Relaxed crystal structures

CoTiW2S6 (P-62m), relaxed in r2SCAN+rVV10:
{"group": "P-62m", "cell": {"a": 5.579, "c": 6.375}, "sites": [["Co", "1a", 0, 0, 0], ["Ti", "1b", 0, 0, 0.5], ["W", "2d", "1/3", "2/3", 0.5], ["S", "6i", 0.3355, 0, 0.2581]]}

CoTiW2S6 (P63/mcm), relaxed in r2SCAN+rVV10:
{"group": "P6_3/mcm", "cell": {"a": 5.612, "c": 11.936}, "sites": [["Co", "2b", 0, 0, 0], ["Ti", "2a", 0, 0, 0.25], ["W", "4c", "1/3", "2/3", 0.25], ["S", "12k", 0.3375, 0, 0.1217]]}

CoTiW2S6 (Cmcm), relaxed in r2SCAN+rVV10:
{"group": "Cmcm", "cell": {"a": 9.709, "b": 5.574, "c": 12.534}, "sites": [["Co", "4a", 0, 0, 0], ["Ti", "4c", 0, 0.3186, 0.25], ["W", "8g", 0.1694, 0.8154, 0.25], ["S", "8f", 0, 0.6584, 0.1265], ["S", "16h", 0.1657, 0.1438, 0.1271]]}

CoTiW2S6 (P312), relaxed in r2SCAN+rVV10:
{"group": "P312", "cell": {"a": 6.263, "c": 30.61}, "sites": [["Co", "6l", 0.6666, -0.0001, 0.0278], ["S", "6l", 0.3333, 0.0002, 0.0455], ["Ti", "2g", 0, 0, 0.0948], ["Ti", "2h", "1/3", "2/3", 0.0946], ["Ti", "2i", "2/3", "1/3", 0.0949], ["S", "6l", 0.6655, -0.0013, 0.1366], ["S", "2h", "1/3", "2/3", 0.2437], ["S", "6l", 0.8346, 0.1679, 0.2439], ["W", "2i", "2/3", "1/3", 0.2953], ["W", "6l", 0.1661, 0.8327, 0.2953], ["S", "2h", "1/3", "2/3", 0.3468], ["S", "6l", 0.8339, 0.1671, 0.3468], ["S", "2i", "2/3", "1/3", 0.4485], ["S", "6l", 0.1667, 0.8333, 0.4485], ["W", "1d", "1/3", "2/3", 0.5], ["W", "3k", 0.8333, 0.1667, 0.5]]}

CoTiW2S6 (P3m1), relaxed in r2SCAN+rVV10:
{"group": "P3m1", "cell": {"a": 3.235, "c": 145.967}, "sites": [["S", "1b", "1/3", "2/3", 0], ["Ti", "1a", 0, 0, 0.01], ["S", "1c", "2/3", "1/3", 0.0208], ["Co", "1a", 0, 0, 0.0304], ["S", "1b", "1/3", "2/3", 0.0398], ["Ti", "1a", 0, 0, 0.0504], ["S", "1c", "2/3", "1/3", 0.061], ["Co", "1a", 0, 0, 0.0705], ["S", "1b", "1/3", "2/3", 0.08], ["Ti", "1a", 0, 0, 0.0906], ["S", "1c", "2/3", "1/3", 0.1012], ["Co", "1a", 0, 0, 0.1107], ["S", "1b", "1/3", "2/3", 0.1202], ["Ti", "1a", 0, 0, 0.1308], ["S", "1c", "2/3", "1/3", 0.1414], ["Co", "1a", 0, 0, 0.1509], ["S", "1b", "1/3", "2/3", 0.1604], ["Ti", "1a", 0, 0, 0.171], ["S", "1c", "2/3", "1/3", 0.1816], ["Co", "1a", 0, 0, 0.1911], ["S", "1b", "1/3", "2/3", 0.2006], ["Ti", "1a", 0, 0, 0.2112], ["S", "1c", "2/3", "1/3", 0.2218], ["Co", "1a", 0, 0, 0.2313], ["S", "1b", "1/3", "2/3", 0.2408], ["Ti", "1a", 0, 0, 0.2514], ["S", "1c", "2/3", "1/3", 0.262], ["Co", "1a", 0, 0, 0.2715], ["S", "1b", "1/3", "2/3", 0.281], ["Ti", "1a", 0, 0, 0.2916], ["S", "1c", "2/3", "1/3", 0.3022], ["Co", "1a", 0, 0, 0.312], ["S", "1b", "1/3", "2/3", 0.321], ["W", "1a", 0, 0, 0.3319], ["S", "1b", "1/3", "2/3", 0.3424], ["S", "1a", 0, 0, 0.3636], ["W", "1b", "1/3", "2/3", 0.3742], ["S", "1a", 0, 0, 0.3848], ["S", "1b", "1/3", "2/3", 0.4061], ["W", "1a", 0, 0, 0.4166], ["S", "1b", "1/3", "2/3", 0.4272], ["S", "1a", 0, 0, 0.4485], ["W", "1b", "1/3", "2/3", 0.4591], ["S", "1a", 0, 0, 0.4696], ["S", "1b", "1/3", "2/3", 0.491], ["W", "1a", 0, 0, 0.5015], ["S", "1b", "1/3", "2/3", 0.5121], ["S", "1a", 0, 0, 0.5334], ["W", "1b", "1/3", "2/3", 0.544], ["S", "1a", 0, 0, 0.5545], ["S", "1b", "1/3", "2/3", 0.5758], ["W", "1a", 0, 0, 0.5864], ["S", "1b", "1/3", "2/3", 0.597], ["S", "1a", 0, 0, 0.6183], ["W", "1b", "1/3", "2/3", 0.6288], ["S", "1a", 0, 0, 0.6394], ["S", "1b", "1/3", "2/3", 0.6607], ["W", "1a", 0, 0, 0.6713], ["S", "1b", "1/3", "2/3", 0.6818], ["S", "1a", 0, 0, 0.7031], ["W", "1b", "1/3", "2/3", 0.7137], ["S", "1a", 0, 0, 0.7243], ["S", "1b", "1/3", "2/3", 0.7456], ["W", "1a", 0, 0, 0.7561], ["S", "1b", "1/3", "2/3", 0.7667], ["S", "1a", 0, 0, 0.788], ["W", "1b", "1/3", "2/3", 0.7986], ["S", "1a", 0, 0, 0.8091], ["S", "1b", "1/3", "2/3", 0.8304], ["W", "1a", 0, 0, 0.841], ["S", "1b", "1/3", "2/3", 0.8516], ["S", "1a", 0, 0, 0.8729], ["W", "1b", "1/3", "2/3", 0.8834], ["S", "1a", 0, 0, 0.894], ["S", "1b", "1/3", "2/3", 0.9153], ["W", "1a", 0, 0, 0.9259], ["S", "1b", "1/3", "2/3", 0.9364], ["S", "1a", 0, 0, 0.9577], ["W", "1b", "1/3", "2/3", 0.9683], ["S", "1a", 0, 0, 0.9788]]}

CoTiW2S6 (P63), relaxed in r2SCAN+rVV10:
{"group": "P6_3", "cell": {"a": 5.625, "c": 11.93}, "sites": [["Co", "2b", "1/3", "2/3", 0.25], ["Ti", "2b", "1/3", "2/3", -0.0005], ["W", "2b", "1/3", "2/3", 0.5007], ["W", "2a", 0, 0, -0.0003], ["S", "6c", 0.3331, 0.3291, 0.128], ["S", "6c", 0.3317, 0.3331, 0.872]]}

CoTiW2S6 (Cmcm), relaxed in r2SCAN+rVV10:
{"group": "Cmcm", "cell": {"a": 3.245, "b": 16.843, "c": 11.92}, "sites": [["Co", "4a", 0, 0, 0], ["Ti", "4c", 0, 0.0031, 0.25], ["W", "4c", 0, 0.3317, 0.25], ["W", "4c", 0, 0.6691, 0.25], ["S", "8f", 0, 0.1142, 0.1216], ["S", "8f", 0, 0.4448, 0.1225], ["S", "8f", 0, 0.7787, 0.1208]]}

CoTiW2S6 (Cmcm), relaxed in r2SCAN+rVV10:
{"group": "Cmcm", "cell": {"a": 9.719, "b": 16.916, "c": 11.929}, "sites": [["Co", "4a", 0, 0, 0], ["Co", "8f", 0, 0.3324, -0.0013], ["Ti", "4c", 0, -0.0009, 0.25], ["Ti", "8g", 0.3331, -0.0022, 0.25], ["W", "4c", 0, 0.3321, 0.25], ["W", "8g", 0.3344, 0.333, 0.25], ["W", "4c", 0, 0.6686, 0.25], ["W", "8g", 0.3321, 0.6685, 0.25], ["S", "8f", 0, 0.1127, 0.1232], ["S", "16h", 0.3333, 0.11, 0.1231], ["S", "8f", 0, 0.4431, 0.1218], ["S", "16h", 0.332, 0.4438, 0.1214], ["S", "8f", 0, 0.7797, 0.1209], ["S", "16h", 0.3307, 0.7776, 0.1214]]}

CoTiW2S6 (Pmmn), relaxed in r2SCAN+rVV10:
{"group": "Pmmn", "origin": 2, "cell": {"a": 3.235, "b": 11.951, "c": 16.828}, "sites": [["Co", "4e", 0.25, 0.0013, 0.0915], ["Ti", "2a", 0.25, 0.25, 0.0907], ["Ti", "2b", 0.25, 0.75, 0.0856], ["W", "2a", 0.25, 0.25, 0.4189], ["W", "2a", 0.25, 0.25, 0.7443], ["W", "2b", 0.25, 0.75, 0.4177], ["W", "2b", 0.25, 0.75, 0.7456], ["S", "4e", 0.25, 0.1209, 0.2009], ["S", "4e", 0.25, 0.1209, 0.5281], ["S", "4e", 0.25, 0.1224, 0.8572], ["S", "4e", 0.25, 0.8797, 0.9709], ["S", "4e", 0.25, 0.8795, 0.3087], ["S", "4e", 0.25, 0.8787, 0.6354]]}

CoTiW2S6 (Pmmn), relaxed in r2SCAN+rVV10:
{"group": "Pmmn", "origin": 2, "cell": {"a": 3.233, "b": 11.977, "c": 33.634}, "sites": [["Co", "4e", 0.25, 0.0001, 0.0435], ["Co", "4e", 0.25, -0.0006, 0.8671], ["Ti", "2a", 0.25, 0.25, 0.0436], ["Ti", "2a", 0.25, 0.25, 0.8707], ["Ti", "2b", 0.25, 0.75, 0.0428], ["Ti", "2b", 0.25, 0.75, 0.8694], ["W", "2a", 0.25, 0.25, 0.2137], ["W", "2a", 0.25, 0.25, 0.3774], ["W", "2a", 0.25, 0.25, 0.5407], ["W", "2a", 0.25, 0.25, 0.7042], ["W", "2b", 0.25, 0.75, 0.2147], ["W", "2b", 0.25, 0.75, 0.3776], ["W", "2b", 0.25, 0.75, 0.5409], ["W", "2b", 0.25, 0.75, 0.7042], ["S", "4e", 0.25, 0.1191, 0.1011], ["S", "4e", 0.25, 0.1214, 0.2687], ["S", "4e", 0.25, 0.121, 0.432], ["S", "4e", 0.25, 0.1211, 0.5954], ["S", "4e", 0.25, 0.1208, 0.7588], ["S", "4e", 0.25, 0.1199, 0.9277], ["S", "4e", 0.25, 0.8802, 0.9857], ["S", "4e", 0.25, 0.8773, 0.1582], ["S", "4e", 0.25, 0.8789, 0.3229], ["S", "4e", 0.25, 0.879, 0.4863], ["S", "4e", 0.25, 0.879, 0.6496], ["S", "4e", 0.25, 0.8779, 0.8135]]}

CoTiW2S6 (Pbcm), relaxed in r2SCAN+rVV10:
{"group": "Pbcm", "cell": {"a": 19.441, "b": 5.603, "c": 11.95}, "sites": [["Co", "4c", 0.0476, 0.25, 0], ["Co", "4c", 0.866, 0.25, 0], ["Ti", "4d", 0.0447, 0.2464, 0.25], ["Ti", "4d", 0.8687, 0.2461, 0.25], ["W", "4d", 0.2138, 0.2475, 0.25], ["W", "4d", 0.3772, 0.2508, 0.25], ["W", "4d", 0.5406, 0.2507, 0.25], ["W", "4d", 0.7038, 0.2541, 0.25], ["S", "8e", 0.043, 0.5853, 0.1204], ["S", "8e", 0.8706, 0.5827, 0.1217], ["S", "8e", 0.2145, 0.5799, 0.1217], ["S", "8e", 0.3777, 0.5836, 0.1211], ["S", "8e", 0.541, 0.5833, 0.1209], ["S", "8e", 0.7043, 0.5827, 0.1206]]}

CoTiW2S6 (P-6m2), relaxed in r2SCAN+rVV10:
{"group": "P-6m2", "cell": {"a": 9.723, "c": 11.954}, "sites": [["Co", "6n", 0.1168, 0.8832, 0.25], ["Ti", "3j", 0.1139, 0.8861, 0], ["Ti", "3k", 0.1135, 0.8865, 0.5], ["W", "3j", 0.4421, 0.5579, 0], ["W", "3j", 0.7764, 0.2236, 0], ["W", "3k", 0.4477, 0.5523, 0.5], ["W", "3k", 0.7753, 0.2247, 0.5], ["S", "2g", 0, 0, 0.1298], ["S", "2h", "1/3", "2/3", 0.1299], ["S", "2i", "2/3", "1/3", 0.1288], ["S", "12o", 0.337, 0.0009, 0.1277], ["S", "6n", 0.2244, 0.7756, 0.3728], ["S", "6n", 0.5565, 0.4435, 0.3704], ["S", "6n", 0.8878, 0.1122, 0.3719]]}

CoTiW2S6 (Cmcm), relaxed in r2SCAN+rVV10:
{"group": "Cmcm", "cell": {"a": 3.234, "b": 50.451, "c": 11.968}, "sites": [["Co", "4a", 0, 0, 0], ["Co", "8f", 0, 0.4403, -0.0007], ["Ti", "4c", 0, 0.0005, 0.25], ["Ti", "4c", 0, 0.4427, 0.25], ["Ti", "4c", 0, 0.5583, 0.25], ["W", "4c", 0, 0.1136, 0.25], ["W", "4c", 0, 0.2228, 0.25], ["W", "4c", 0, 0.3318, 0.25], ["W", "4c", 0, 0.6684, 0.25], ["W", "4c", 0, 0.7772, 0.25], ["W", "4c", 0, 0.8858, 0.25], ["S", "8f", 0, 0.0386, 0.1189], ["S", "8f", 0, 0.1503, 0.1214], ["S", "8f", 0, 0.2592, 0.121], ["S", "8f", 0, 0.3681, 0.1207], ["S", "8f", 0, 0.4807, 0.1201], ["S", "8f", 0, 0.5955, 0.1218], ["S", "8f", 0, 0.7048, 0.121], ["S", "8f", 0, 0.8137, 0.1211], ["S", "8f", 0, 0.9234, 0.1226]]}
